Relaxed structures from a DFT study of the reaction H* + H* → H2(g) (recombinative desorption) at neighbouring atoms of two dimers in one row (Si-H and Si-H) on otherwise clean Si(001)-2×1, strained by −3.0% in its plane

They can include metastable forms and reference structures, such as a clean host or a free molecule. Learned potentials proposed many of the starting structures, and made any amorphous part.

A slab (H34Si112), relaxed in r2SCAN+rVV10 with the first 64 atoms held:
146
Lattice="14.9135 0 0 0 14.9135 0 0 0 22.5" pbc="T T F"
H 1.864 0.753 6
H 5.593 0.753 6
H 9.321 0.753 6
H 13.049 0.753 6
H 1.864 2.975 6
H 5.593 2.975 6
H 9.321 2.975 6
H 13.049 2.975 6
H 1.864 4.482 6
H 5.593 4.482 6
H 9.321 4.482 6
H 13.049 4.482 6
H 1.864 6.704 6
H 5.593 6.704 6
H 9.321 6.704 6
H 13.049 6.704 6
H 1.864 8.21 6
H 5.593 8.21 6
H 9.321 8.21 6
H 13.049 8.21 6
H 1.864 10.432 6
H 5.593 10.432 6
H 9.321 10.432 6
H 13.049 10.432 6
H 1.864 11.938 6
H 5.593 11.938 6
H 9.321 11.938 6
H 13.049 11.938 6
H 1.864 14.16 6
H 5.593 14.16 6
H 9.321 14.16 6
H 13.049 14.16 6
Si 1.864 1.864 6.993
Si 5.593 1.864 6.993
Si 9.321 1.864 6.993
Si 13.049 1.864 6.993
Si 1.864 5.593 6.993
Si 5.593 5.593 6.993
Si 9.321 5.593 6.993
Si 13.049 5.593 6.993
Si 1.864 9.321 6.993
Si 5.593 9.321 6.993
Si 9.321 9.321 6.993
Si 13.049 9.321 6.993
Si 1.864 13.049 6.993
Si 5.593 13.049 6.993
Si 9.321 13.049 6.993
Si 13.049 13.049 6.993
Si 0 1.864 8.38
Si 3.728 1.864 8.38
Si 7.457 1.864 8.38
Si 11.185 1.864 8.38
Si 0 5.593 8.38
Si 3.728 5.593 8.38
Si 7.457 5.593 8.38
Si 11.185 5.593 8.38
Si 0 9.321 8.38
Si 3.728 9.321 8.38
Si 7.457 9.321 8.38
Si 11.185 9.321 8.38
Si 0 13.049 8.38
Si 3.728 13.049 8.38
Si 7.457 13.049 8.38
Si 11.185 13.049 8.38
Si 3.779 0.004 9.761
Si 7.432 -0.001 9.762
Si 11.24 0 9.769
Si 14.894 0.002 9.759
Si 3.75 3.729 9.77
Si 7.396 3.728 9.774
Si 11.196 3.725 9.771
Si 14.849 3.728 9.77
Si 3.794 7.454 9.765
Si 7.452 7.464 9.782
Si 11.244 7.46 9.775
Si 14.903 7.454 9.763
Si 3.75 11.184 9.762
Si 7.401 11.183 9.769
Si 11.209 11.183 9.762
Si 14.855 11.183 9.766
Si 1.88 0.002 11.06
Si 9.334 0.011 11.066
Si 1.839 3.73 11.063
Si 9.294 3.739 11.079
Si 1.893 7.451 11.063
Si 9.359 7.472 11.102
Si 1.845 11.183 11.06
Si 9.308 11.164 11.063
Si 5.607 0.018 11.227
Si 13.08 0.009 11.233
Si 13.015 3.725 11.245
Si 5.618 7.445 11.243
Si 13.087 7.438 11.235
Si 5.566 11.177 11.24
Si 13.023 11.176 11.24
Si 5.565 3.74 11.254
Si 1.857 1.864 12.424
Si 9.31 1.864 12.444
Si 1.864 5.591 12.433
Si 9.302 5.598 12.443
Si 1.867 9.319 12.421
Si 1.858 13.049 12.419
Si 9.326 13.036 12.397
Si 9.322 9.351 12.487
Si 5.547 13.064 12.635
Si 13.07 13.055 12.646
Si 5.585 1.869 12.675
Si 13.041 1.861 12.679
Si 5.612 5.596 12.699
Si 13.038 5.583 12.679
Si 5.577 9.31 12.666
Si 13.065 9.3 12.656
Si 7.509 13.048 13.893
Si 11.117 13.175 13.925
Si 11.092 1.739 13.988
Si 3.632 1.752 13.973
Si 0.081 1.981 13.977
Si 7.521 2.014 14.001
Si 0.079 5.467 13.977
Si 7.574 5.555 13.991
Si 3.647 5.714 13.98
Si 11.084 5.689 13.975
Si 11.156 9.11 14.003
Si 3.636 9.197 13.977
Si 7.521 9.276 13.965
Si 0.092 9.429 13.966
Si 0.088 12.929 13.972
Si 3.626 13.176 13.976
Si 0.988 0 14.718
Si 8.469 0.057 14.72
Si 2.734 3.736 14.721
Si 10.168 3.719 14.724
Si 0.987 7.446 14.72
Si 10.416 11.141 14.695
Si 2.735 11.183 14.709
Si 8.185 7.435 15.232
Si 8.096 11.188 15.158
Si 3.19 0.007 15.516
Si 0.531 3.725 15.514
Si 7.968 3.77 15.497
Si 10.607 7.404 15.518
Si 3.188 7.456 15.517
Si 0.531 11.178 15.503
Si 10.669 14.887 15.51
H 7.506 7.454 16.562
H 7.739 11.248 16.602

A slab (H34Si112), relaxed in r2SCAN+rVV10 with the first 64 atoms held:
146
Lattice="14.9135 0 0 0 14.9135 0 0 0 25" pbc="T T F"
H 1.864 0.753 6
H 5.593 0.753 6
H 9.321 0.753 6
H 13.049 0.753 6
H 1.864 2.975 6
H 5.593 2.975 6
H 9.321 2.975 6
H 13.049 2.975 6
H 1.864 4.482 6
H 5.593 4.482 6
H 9.321 4.482 6
H 13.049 4.482 6
H 1.864 6.704 6
H 5.593 6.704 6
H 9.321 6.704 6
H 13.049 6.704 6
H 1.864 8.21 6
H 5.593 8.21 6
H 9.321 8.21 6
H 13.049 8.21 6
H 1.864 10.432 6
H 5.593 10.432 6
H 9.321 10.432 6
H 13.049 10.432 6
H 1.864 11.938 6
H 5.593 11.938 6
H 9.321 11.938 6
H 13.049 11.938 6
H 1.864 14.16 6
H 5.593 14.16 6
H 9.321 14.16 6
H 13.049 14.16 6
Si 1.864 1.864 6.993
Si 5.593 1.864 6.993
Si 9.321 1.864 6.993
Si 13.049 1.864 6.993
Si 1.864 5.593 6.993
Si 5.593 5.593 6.993
Si 9.321 5.593 6.993
Si 13.049 5.593 6.993
Si 1.864 9.321 6.993
Si 5.593 9.321 6.993
Si 9.321 9.321 6.993
Si 13.049 9.321 6.993
Si 1.864 13.049 6.993
Si 5.593 13.049 6.993
Si 9.321 13.049 6.993
Si 13.049 13.049 6.993
Si 0 1.864 8.38
Si 3.728 1.864 8.38
Si 7.457 1.864 8.38
Si 11.185 1.864 8.38
Si 0 5.593 8.38
Si 3.728 5.593 8.38
Si 7.457 5.593 8.38
Si 11.185 5.593 8.38
Si 0 9.321 8.38
Si 3.728 9.321 8.38
Si 7.457 9.321 8.38
Si 11.185 9.321 8.38
Si 0 13.049 8.38
Si 3.728 13.049 8.38
Si 7.457 13.049 8.38
Si 11.185 13.049 8.38
Si 3.779 0.004 9.761
Si 7.432 0 9.762
Si 11.24 0 9.769
Si 14.894 0.002 9.759
Si 3.75 3.729 9.77
Si 7.396 3.728 9.774
Si 11.195 3.725 9.771
Si 14.849 3.728 9.77
Si 3.794 7.454 9.765
Si 7.453 7.464 9.782
Si 11.244 7.46 9.775
Si 14.903 7.454 9.763
Si 3.75 11.185 9.763
Si 7.403 11.183 9.769
Si 11.21 11.183 9.761
Si 14.855 11.184 9.767
Si 1.881 0.003 11.061
Si 9.334 0.01 11.065
Si 1.84 3.732 11.062
Si 9.293 3.739 11.08
Si 1.894 7.454 11.063
Si 9.359 7.472 11.103
Si 1.845 11.185 11.06
Si 9.31 11.161 11.063
Si 5.607 0.018 11.228
Si 13.08 0.009 11.233
Si 13.015 3.725 11.245
Si 5.619 7.445 11.243
Si 13.087 7.438 11.235
Si 5.567 11.177 11.24
Si 13.024 11.175 11.24
Si 5.565 3.741 11.254
Si 1.857 1.866 12.422
Si 9.31 1.863 12.445
Si 1.865 5.592 12.433
Si 9.303 5.598 12.444
Si 1.868 9.322 12.421
Si 9.328 13.034 12.394
Si 1.86 13.05 12.42
Si 9.324 9.35 12.489
Si 5.549 13.064 12.634
Si 13.071 13.054 12.646
Si 5.586 1.869 12.676
Si 13.041 1.861 12.678
Si 5.614 5.597 12.7
Si 13.039 5.583 12.679
Si 5.579 9.311 12.666
Si 13.064 9.3 12.657
Si 7.512 13.049 13.889
Si 11.116 13.171 13.923
Si 11.092 1.739 13.989
Si 3.631 1.751 13.972
Si 0.082 1.979 13.975
Si 7.521 2.018 14.004
Si 0.08 5.467 13.976
Si 7.575 5.559 13.992
Si 3.647 5.713 13.98
Si 11.086 5.69 13.975
Si 11.157 9.108 14.006
Si 3.639 9.197 13.977
Si 7.522 9.277 13.965
Si 0.093 9.429 13.965
Si 0.088 12.927 13.973
Si 3.628 13.174 13.976
Si 8.471 0.061 14.717
Si 2.734 3.736 14.721
Si 10.171 3.719 14.724
Si 0.988 7.446 14.719
Si 10.419 11.139 14.701
Si 2.737 11.182 14.711
Si 0.989 14.911 14.718
Si 8.189 7.438 15.234
Si 8.098 11.19 15.158
Si 3.192 0.006 15.515
Si 0.531 3.724 15.512
Si 7.97 3.774 15.498
Si 10.609 7.403 15.521
Si 3.188 7.455 15.516
Si 0.532 11.176 15.504
Si 10.669 14.885 15.508
H 7.51 7.454 16.564
H 7.732 11.25 16.6

A slab (H36Si112), relaxed in r2SCAN+rVV10 with the first 64 atoms held:
148
Lattice="14.9135 0 0 0 14.9135 0 0 0 25" pbc="T T F"
H 1.864 0.753 6
H 5.593 0.753 6
H 9.321 0.753 6
H 13.049 0.753 6
H 1.864 2.975 6
H 5.593 2.975 6
H 9.321 2.975 6
H 13.049 2.975 6
H 1.864 4.482 6
H 5.593 4.482 6
H 9.321 4.482 6
H 13.049 4.482 6
H 1.864 6.704 6
H 5.593 6.704 6
H 9.321 6.704 6
H 13.049 6.704 6
H 1.864 8.21 6
H 5.593 8.21 6
H 9.321 8.21 6
H 13.049 8.21 6
H 1.864 10.432 6
H 5.593 10.432 6
H 9.321 10.432 6
H 13.049 10.432 6
H 1.864 11.938 6
H 5.593 11.938 6
H 9.321 11.938 6
H 13.049 11.938 6
H 1.864 14.16 6
H 5.593 14.16 6
H 9.321 14.16 6
H 13.049 14.16 6
Si 1.864 1.864 6.993
Si 5.593 1.864 6.993
Si 9.321 1.864 6.993
Si 13.049 1.864 6.993
Si 1.864 5.593 6.993
Si 5.593 5.593 6.993
Si 9.321 5.593 6.993
Si 13.049 5.593 6.993
Si 1.864 9.321 6.993
Si 5.593 9.321 6.993
Si 9.321 9.321 6.993
Si 13.049 9.321 6.993
Si 1.864 13.049 6.993
Si 5.593 13.049 6.993
Si 9.321 13.049 6.993
Si 13.049 13.049 6.993
Si 0 1.864 8.38
Si 3.728 1.864 8.38
Si 7.457 1.864 8.38
Si 11.185 1.864 8.38
Si 0 5.593 8.38
Si 3.728 5.593 8.38
Si 7.457 5.593 8.38
Si 11.185 5.593 8.38
Si 0 9.321 8.38
Si 3.728 9.321 8.38
Si 7.457 9.321 8.38
Si 11.185 9.321 8.38
Si 0 13.049 8.38
Si 3.728 13.049 8.38
Si 7.457 13.049 8.38
Si 11.185 13.049 8.38
Si 3.785 0.003 9.765
Si 7.443 0.002 9.768
Si 11.241 0 9.774
Si 14.889 0 9.768
Si 3.753 3.728 9.768
Si 7.401 3.728 9.774
Si 11.198 3.726 9.769
Si 14.856 3.726 9.766
Si 3.786 7.456 9.767
Si 7.43 7.458 9.763
Si 11.235 7.458 9.77
Si 14.892 7.457 9.765
Si 3.751 11.186 9.765
Si 7.407 11.184 9.77
Si 11.214 11.184 9.763
Si 14.858 11.187 9.767
Si 1.884 0.002 11.062
Si 1.844 3.73 11.062
Si 9.299 3.728 11.083
Si 1.884 7.457 11.063
Si 9.331 7.467 11.065
Si 1.846 11.188 11.063
Si 9.313 11.169 11.063
Si 9.342 14.909 11.08
Si 5.618 0.012 11.235
Si 13.024 3.716 11.236
Si 5.613 7.452 11.243
Si 13.071 7.456 11.24
Si 5.571 11.185 11.239
Si 13.031 11.19 11.242
Si 5.568 3.733 11.252
Si 13.074 14.91 11.252
Si 1.863 1.866 12.423
Si 1.863 5.593 12.428
Si 9.283 5.607 12.419
Si 1.865 9.323 12.424
Si 9.321 9.319 12.435
Si 9.36 13.03 12.415
Si 1.866 13.053 12.427
Si 9.321 1.86 12.456
Si 5.595 1.866 12.681
Si 13.045 1.862 12.683
Si 5.599 5.594 12.686
Si 13.066 5.581 12.654
Si 5.584 9.322 12.665
Si 13.058 9.321 12.664
Si 13.044 13.049 12.685
Si 5.576 13.06 12.652
Si 11.096 5.612 13.915
Si 7.546 9.331 13.944
Si 11.097 9.315 13.942
Si 7.548 13.032 13.908
Si 3.639 1.75 13.975
Si 11.105 1.736 14.01
Si 0.089 1.977 13.976
Si 7.534 1.995 14.012
Si 0.087 5.464 13.979
Si 7.559 5.533 13.979
Si 3.641 5.715 13.976
Si 3.64 9.202 13.973
Si 0.09 9.438 13.971
Si 0.088 12.927 13.976
Si 11.083 13.112 13.977
Si 3.642 13.175 13.978
Si 8.503 0.046 14.738
Si 2.735 3.733 14.718
Si 10.14 3.686 14.743
Si 0.983 7.452 14.716
Si 2.746 11.187 14.717
Si 0.995 14.907 14.718
Si 8.093 7.446 15.199
Si 10.486 7.452 15.21
Si 8.155 11.196 15.208
Si 10.547 11.2 15.195
Si 3.197 0.006 15.516
Si 0.534 3.72 15.516
Si 7.943 3.765 15.51
Si 3.185 7.459 15.511
Si 0.543 11.182 15.509
Si 10.699 14.879 15.511
H 11.083 7.425 16.575
H 7.537 7.46 16.583
H 7.554 11.221 16.572
H 11.101 11.183 16.58

A slab (H34Si112), relaxed in r2SCAN+rVV10 with the first 64 atoms held:
146
Lattice="14.9135 0 0 0 14.9135 0 0 0 25" pbc="T T F"
H 1.864 0.753 6
H 5.593 0.753 6
H 9.321 0.753 6
H 13.049 0.753 6
H 1.864 2.975 6
H 5.593 2.975 6
H 9.321 2.975 6
H 13.049 2.975 6
H 1.864 4.482 6
H 5.593 4.482 6
H 9.321 4.482 6
H 13.049 4.482 6
H 1.864 6.704 6
H 5.593 6.704 6
H 9.321 6.704 6
H 13.049 6.704 6
H 1.864 8.21 6
H 5.593 8.21 6
H 9.321 8.21 6
H 13.049 8.21 6
H 1.864 10.432 6
H 5.593 10.432 6
H 9.321 10.432 6
H 13.049 10.432 6
H 1.864 11.938 6
H 5.593 11.938 6
H 9.321 11.938 6
H 13.049 11.938 6
H 1.864 14.16 6
H 5.593 14.16 6
H 9.321 14.16 6
H 13.049 14.16 6
Si 1.864 1.864 6.993
Si 5.593 1.864 6.993
Si 9.321 1.864 6.993
Si 13.049 1.864 6.993
Si 1.864 5.593 6.993
Si 5.593 5.593 6.993
Si 9.321 5.593 6.993
Si 13.049 5.593 6.993
Si 1.864 9.321 6.993
Si 5.593 9.321 6.993
Si 9.321 9.321 6.993
Si 13.049 9.321 6.993
Si 1.864 13.049 6.993
Si 5.593 13.049 6.993
Si 9.321 13.049 6.993
Si 13.049 13.049 6.993
Si 0 1.864 8.38
Si 3.728 1.864 8.38
Si 7.457 1.864 8.38
Si 11.185 1.864 8.38
Si 0 5.593 8.38
Si 3.728 5.593 8.38
Si 7.457 5.593 8.38
Si 11.185 5.593 8.38
Si 0 9.321 8.38
Si 3.728 9.321 8.38
Si 7.457 9.321 8.38
Si 11.185 9.321 8.38
Si 0 13.049 8.38
Si 3.728 13.049 8.38
Si 7.457 13.049 8.38
Si 11.185 13.049 8.38
Si 3.782 0.003 9.764
Si 7.437 0.002 9.764
Si 11.238 0 9.773
Si 14.889 0.001 9.766
Si 3.75 3.728 9.767
Si 7.397 3.729 9.772
Si 11.197 3.727 9.768
Si 14.856 3.726 9.765
Si 3.787 7.455 9.766
Si 7.435 7.458 9.768
Si 11.234 7.459 9.772
Si 14.894 7.457 9.764
Si 3.753 11.186 9.764
Si 7.413 11.183 9.775
Si 11.212 11.183 9.764
Si 14.859 11.186 9.767
Si 1.882 0.001 11.062
Si 1.843 3.728 11.062
Si 9.295 3.728 11.078
Si 1.885 7.455 11.062
Si 9.336 7.467 11.078
Si 1.848 11.187 11.062
Si 9.319 11.166 11.078
Si 9.335 14.907 11.074
Si 5.614 0.013 11.232
Si 13.073 -0.001 11.248
Si 5.565 3.732 11.249
Si 13.023 3.717 11.233
Si 5.613 7.452 11.242
Si 13.073 7.457 11.237
Si 5.572 11.186 11.239
Si 13.031 11.193 11.241
Si 1.861 1.864 12.426
Si 9.314 1.858 12.445
Si 1.864 5.592 12.427
Si 9.28 5.6 12.425
Si 1.868 9.322 12.422
Si 9.357 13.034 12.419
Si 1.865 13.051 12.426
Si 9.321 9.316 12.461
Si 5.573 13.064 12.65
Si 5.593 1.866 12.679
Si 13.044 1.864 12.68
Si 5.596 5.592 12.684
Si 13.072 5.582 12.65
Si 5.582 9.322 12.664
Si 13.07 9.321 12.66
Si 13.048 13.053 12.681
Si 11.107 5.61 13.915
Si 7.542 13.036 13.909
Si 11.098 1.74 13.996
Si 3.638 1.75 13.976
Si 0.086 1.98 13.978
Si 7.533 1.996 14.005
Si 0.09 5.466 13.979
Si 7.552 5.525 13.979
Si 3.641 5.713 13.976
Si 3.64 9.203 13.972
Si 7.534 9.331 13.954
Si 11.126 9.316 13.958
Si 0.096 9.441 13.972
Si 0.089 12.929 13.975
Si 11.093 13.138 13.973
Si 3.64 13.177 13.977
Si 8.502 0.048 14.735
Si 2.736 3.733 14.722
Si 10.138 3.691 14.733
Si 0.986 7.454 14.716
Si 2.744 11.189 14.714
Si 0.99 14.911 14.722
Si 10.528 11.215 15.133
Si 8.076 7.44 15.197
Si 10.464 7.447 15.163
Si 8.148 11.2 15.207
Si 3.193 0.007 15.516
Si 0.533 3.723 15.518
Si 7.942 3.761 15.512
Si 3.188 7.459 15.51
Si 0.542 11.185 15.511
Si 10.698 14.895 15.513
H 7.533 7.448 16.586
H 7.569 11.233 16.579
